Relaxed structures: monolayer ZrSe3 on CoSi2(110)

The learned potential PET-MAD placed the sheet on the contact. DFT then relaxed the sheet and the contact's outer planes.

The sheet on a slab of the contact (Co5Se6Si10Zr2), relaxed in r2SCAN+rVV10:
23
Lattice="3.7611 0 0 0 5.4483 0 0 0 29.7049" pbc="T T F"
Co 1.881 4.086 7.01
Si 0 0 7.098
Si 0 2.724 7.098
Si 1.881 0 8.868
Co 0 1.362 8.902
Si 1.881 2.724 8.868
Si 0 0 10.741
Si 0 2.724 10.741
Co 1.881 4.086 10.739
Si 1.881 0 12.558
Si 1.881 2.724 12.558
Co 0 1.362 12.678
Si 3.742 2.851 14.281
Si 3.742 5.322 14.281
Co 1.816 4.086 14.476
Se 2.568 0.015 16.486
Se 2.568 2.729 16.493
Zr 0.619 4.098 18.084
Se 0.643 1.374 19.042
Se 2.535 4.098 20.041
Zr 2.529 1.374 21.051
Se 0.649 0.175 22.643
Se 0.649 2.574 22.642

The sheet on a slab of the contact (Co6Se6Si12Zr2), relaxed in r2SCAN+rVV10:
26
Lattice="3.7611 0 0 0 5.4483 0 0 0 31.5648" pbc="T T F"
Co 0 1.362 7.03
Si 1.881 0 7.094
Si 1.881 2.724 7.094
Si 0 0 8.876
Si 0 2.724 8.876
Co 1.881 4.086 8.895
Si 1.881 0 10.748
Co 0 1.362 10.745
Si 1.881 2.724 10.748
Si 0 0 12.588
Si 0 2.724 12.588
Co 1.881 4.086 12.602
Si 1.881 0 14.42
Si 1.881 2.724 14.42
Co 0 1.362 14.52
Si 3.745 2.85 16.136
Si 3.745 5.322 16.136
Co 1.82 4.085 16.32
Se 2.598 0.021 18.34
Se 2.596 2.735 18.353
Zr 0.649 4.104 19.945
Se 0.672 1.378 20.898
Se 2.564 4.103 21.901
Zr 2.559 1.378 22.911
Se 0.679 0.178 24.5
Se 0.679 2.579 24.5
